Relaxed crystal structures

Mn6GeSi (P-6m2), relaxed in r2SCAN:
{"group": "P-6m2", "cell": {"a": 5.278, "c": 4.348}, "sites": [["Mn", "3j", 0.8318, 0.1682, 0], ["Mn", "3k", 0.1659, 0.8341, 0.5], ["Ge", "1c", "1/3", "2/3", 0], ["Si", "1f", "2/3", "1/3", 0.5]]}
